Relaxed structures from a DFT study of Al(CH3)3 adsorbed on Al-terminated RuAl(100) precovered with 1.2 (EtCp) per nm²

They can include metastable forms and reference structures, such as a clean host or a free molecule. Learned potentials proposed many of the starting structures, and made any amorphous part.

A slab (Al73C17H27Ru54), relaxed in rev-vdW-DF2 with the first 72 atoms held:
171
Lattice="12.6974 0 0 0 12.6974 0 0 0 32.5" pbc="T T F"
Al 0 0 6
Al 4.233 0 6
Al 8.465 0 6
Al 2.116 2.116 6
Al 6.349 2.116 6
Al 10.581 2.116 6
Al 0 4.233 6
Al 4.233 4.233 6
Al 8.465 4.233 6
Al 2.116 6.349 6
Al 6.349 6.349 6
Al 10.581 6.349 6
Al 0 8.465 6
Al 4.233 8.465 6
Al 8.465 8.465 6
Al 2.116 10.581 6
Al 6.349 10.581 6
Al 10.581 10.581 6
Ru 2.116 0 7.496
Ru 6.349 0 7.496
Ru 10.581 0 7.496
Ru 0 2.116 7.496
Ru 4.233 2.116 7.496
Ru 8.465 2.116 7.496
Ru 2.116 4.233 7.496
Ru 6.349 4.233 7.496
Ru 10.581 4.233 7.496
Ru 0 6.349 7.496
Ru 4.233 6.349 7.496
Ru 8.465 6.349 7.496
Ru 2.116 8.465 7.496
Ru 6.349 8.465 7.496
Ru 10.581 8.465 7.496
Ru 0 10.581 7.496
Ru 4.233 10.581 7.496
Ru 8.465 10.581 7.496
Al 0 0 8.993
Al 4.233 0 8.993
Al 8.465 0 8.993
Al 2.116 2.116 8.993
Al 6.349 2.116 8.993
Al 10.581 2.116 8.993
Al 0 4.233 8.993
Al 4.233 4.233 8.993
Al 8.465 4.233 8.993
Al 2.116 6.349 8.993
Al 6.349 6.349 8.993
Al 10.581 6.349 8.993
Al 0 8.465 8.993
Al 4.233 8.465 8.993
Al 8.465 8.465 8.993
Al 2.116 10.581 8.993
Al 6.349 10.581 8.993
Al 10.581 10.581 8.993
Ru 2.116 0 10.489
Ru 6.349 0 10.489
Ru 10.581 0 10.489
Ru 0 2.116 10.489
Ru 4.233 2.116 10.489
Ru 8.465 2.116 10.489
Ru 2.116 4.233 10.489
Ru 6.349 4.233 10.489
Ru 10.581 4.233 10.489
Ru 0 6.349 10.489
Ru 4.233 6.349 10.489
Ru 8.465 6.349 10.489
Ru 2.116 8.465 10.489
Ru 6.349 8.465 10.489
Ru 10.581 8.465 10.489
Ru 0 10.581 10.489
Ru 4.233 10.581 10.489
Ru 8.465 10.581 10.489
Al 8.441 0.001 11.957
Al 2.121 2.093 11.967
Al 6.355 2.116 11.964
Al 10.575 2.148 11.965
Al 4.256 4.233 11.956
Al 8.474 4.226 11.976
Al 12.675 4.234 11.968
Al 6.343 6.345 11.958
Al 10.578 6.349 11.973
Al 2.118 6.372 11.962
Al -0.001 8.464 11.965
Al 4.226 8.459 11.96
Al 8.47 8.463 11.957
Al 2.118 10.585 11.975
Al 6.349 10.585 11.957
Al 10.582 10.564 11.963
Al 0.024 12.692 11.968
Al 4.224 12.694 11.973
Ru 10.578 0.013 13.396
Ru 2.12 4.236 13.399
Ru 0.004 2.116 13.476
Ru 4.213 2.131 13.513
Ru 8.493 2.085 13.546
Ru 6.334 4.233 13.533
Ru 0.018 6.327 13.508
Ru 4.203 6.318 13.549
Ru 8.465 6.352 13.535
Ru 2.116 8.434 13.546
Ru 6.347 8.464 13.509
Ru 10.577 8.5 13.548
Ru 4.232 10.577 13.536
Ru 8.486 10.598 13.519
Ru 12.676 10.602 13.509
Ru 6.367 12.693 13.537
Ru 2.083 0.032 13.577
Ru 10.616 4.21 13.571
Al 4.224 0.022 14.766
Al 6.344 2.116 14.752
Al 8.476 4.211 14.76
Al 6.331 6.347 14.763
Al 10.613 6.353 14.763
Al 4.23 8.444 14.771
Al 8.463 8.489 14.776
Al 12.696 8.465 14.76
Al 2.082 10.583 14.762
Al 6.372 10.579 14.768
Al 10.645 2.065 14.949
Al 4.171 4.204 14.895
Al 8.531 12.682 14.91
Al 12.636 0.026 14.983
Al 2.075 2.184 14.962
Al 0.062 4.198 14.987
Al 2.079 6.271 14.977
Al 10.6 10.671 14.978
C 11.708 0.027 16.825
C 0.984 4.215 16.832
C 10.64 11.573 16.842
C 2.007 3.03 16.859
C 1.867 5.49 16.947
C 10.878 1.323 16.966
C 9.335 12.276 17.121
H 8.415 2.746 17.185
C 3.314 3.668 17.189
H 4.41 6.793 17.194
C 9.538 0.941 17.347
C 3.199 5.039 17.35
H 6.67 0.894 17.405
H 6.054 4.851 17.442
H 11.329 2.17 17.502
H 4.192 3.097 17.506
H 1.452 6.314 17.549
H 8.448 11.745 17.479
H 1.741 2.23 17.572
H 10.855 10.808 17.61
H 0.281 4.147 17.683
H 12.421 12.619 17.663
C 8.541 1.912 17.907
C 4.234 5.967 17.914
C 7.174 1.343 18.279
C 5.564 5.329 18.308
H 6.519 2.131 18.678
H 6.257 6.084 18.708
H 9.009 2.378 18.794
H 3.778 6.456 18.796
H 7.263 0.558 19.045
H 5.423 4.556 19.079
H 4.542 2.197 20.557
H 3.992 3.765 21.16
H 2.96 2.35 21.36
C 4.009 2.684 21.389
H 7.255 1.817 22.242
Al 4.87 2.371 23.131
C 6.808 2.051 23.22
H 7.328 2.944 23.607
H 7.061 1.231 23.912
H 2.93 3.062 24.71
C 3.803 2.395 24.78
H 3.405 1.385 24.987
H 4.387 2.687 25.665

A slab (Al72C14H18Ru54), relaxed in rev-vdW-DF2 with the first 72 atoms held:
158
Lattice="12.6974 0 0 0 12.6974 0 0 0 30" pbc="T T F"
Al 0 0 6
Al 4.233 0 6
Al 8.465 0 6
Al 2.116 2.116 6
Al 6.349 2.116 6
Al 10.581 2.116 6
Al 0 4.233 6
Al 4.233 4.233 6
Al 8.465 4.233 6
Al 2.116 6.349 6
Al 6.349 6.349 6
Al 10.581 6.349 6
Al 0 8.465 6
Al 4.233 8.465 6
Al 8.465 8.465 6
Al 2.116 10.581 6
Al 6.349 10.581 6
Al 10.581 10.581 6
Ru 2.116 0 7.496
Ru 6.349 0 7.496
Ru 10.581 0 7.496
Ru 0 2.116 7.496
Ru 4.233 2.116 7.496
Ru 8.465 2.116 7.496
Ru 2.116 4.233 7.496
Ru 6.349 4.233 7.496
Ru 10.581 4.233 7.496
Ru 0 6.349 7.496
Ru 4.233 6.349 7.496
Ru 8.465 6.349 7.496
Ru 2.116 8.465 7.496
Ru 6.349 8.465 7.496
Ru 10.581 8.465 7.496
Ru 0 10.581 7.496
Ru 4.233 10.581 7.496
Ru 8.465 10.581 7.496
Al 0 0 8.993
Al 4.233 0 8.993
Al 8.465 0 8.993
Al 2.116 2.116 8.993
Al 6.349 2.116 8.993
Al 10.581 2.116 8.993
Al 0 4.233 8.993
Al 4.233 4.233 8.993
Al 8.465 4.233 8.993
Al 2.116 6.349 8.993
Al 6.349 6.349 8.993
Al 10.581 6.349 8.993
Al 0 8.465 8.993
Al 4.233 8.465 8.993
Al 8.465 8.465 8.993
Al 2.116 10.581 8.993
Al 6.349 10.581 8.993
Al 10.581 10.581 8.993
Ru 2.116 0 10.489
Ru 6.349 0 10.489
Ru 10.581 0 10.489
Ru 0 2.116 10.489
Ru 4.233 2.116 10.489
Ru 8.465 2.116 10.489
Ru 2.116 4.233 10.489
Ru 6.349 4.233 10.489
Ru 10.581 4.233 10.489
Ru 0 6.349 10.489
Ru 4.233 6.349 10.489
Ru 8.465 6.349 10.489
Ru 2.116 8.465 10.489
Ru 6.349 8.465 10.489
Ru 10.581 8.465 10.489
Ru 0 10.581 10.489
Ru 4.233 10.581 10.489
Ru 8.465 10.581 10.489
Al 10.584 10.576 11.95
Al 4.23 0 11.97
Al 8.453 0.002 11.958
Al 2.115 2.112 11.963
Al 6.351 2.093 11.97
Al 10.581 2.137 11.964
Al 4.212 4.234 11.955
Al 8.489 4.232 11.968
Al 12.688 4.229 11.97
Al 2.123 6.348 11.958
Al 10.585 6.341 11.966
Al 6.347 6.374 11.964
Al -0.001 8.47 11.957
Al 4.239 8.46 11.962
Al 8.462 8.463 11.96
Al 2.115 10.589 11.959
Al 6.346 10.586 11.971
Al 0.018 12.694 11.959
Ru 6.349 4.239 13.404
Ru 10.604 0.022 13.458
Ru 4.257 2.133 13.513
Ru 8.46 2.141 13.503
Ru 12.679 2.094 13.526
Ru 2.132 4.236 13.526
Ru 4.264 6.323 13.546
Ru 8.453 6.325 13.503
Ru 0.001 6.356 13.533
Ru 2.118 8.468 13.515
Ru 10.586 8.474 13.529
Ru 0 10.6 13.545
Ru 4.231 10.583 13.531
Ru 8.468 10.584 13.524
Ru 6.354 0.032 13.577
Ru 10.552 4.209 13.578
Ru 6.35 8.441 13.554
Ru 2.086 12.695 13.561
Al 2.129 2.125 14.748
Al 12.695 4.217 14.747
Al 4.221 0.028 14.774
Al 8.514 0.035 14.754
Al 2.137 6.346 14.759
Al 10.554 6.339 14.766
Al 4.235 8.448 14.77
Al 8.469 8.44 14.763
Al 0.004 8.48 14.778
Al 2.114 10.576 14.787
Al 6.356 10.582 14.771
Al 10.575 10.631 14.761
Al 12.636 0.011 14.934
Al 10.546 2.076 14.901
Al 4.29 4.213 14.885
Al 6.38 2.198 14.976
Al 8.409 4.22 14.997
Al 6.389 6.278 14.969
C 7.499 4.233 16.837
C 6.452 3.06 16.862
C 6.631 5.521 16.943
H 12.585 3.472 17.233
C 5.152 3.726 17.195
H 4.128 6.867 17.177
C 12.139 0.051 17.299
C 10.465 1.633 17.284
H 1.169 2.245 17.328
H 8.785 0.138 17.448
C 9.858 0.329 17.363
C 11.872 1.451 17.36
C 5.3 5.093 17.36
C 10.87 12.071 17.379
H 9.95 2.576 17.483
H 4.267 3.172 17.52
H 2.445 4.969 17.457
H 7.062 6.351 17.525
H 10.736 10.99 17.474
H 6.703 2.277 17.601
H 0.405 12.302 17.56
C 0.165 2.511 17.712
H 8.181 4.163 17.706
C 4.288 6.051 17.912
C 2.945 5.45 18.315
H 2.269 6.224 18.707
H 4.754 6.547 18.784
H 3.073 4.685 19.096
C 0.242 2.725 19.232
H 0.966 3.515 19.477
H 11.958 3.019 19.632
H 0.55 1.8 19.741
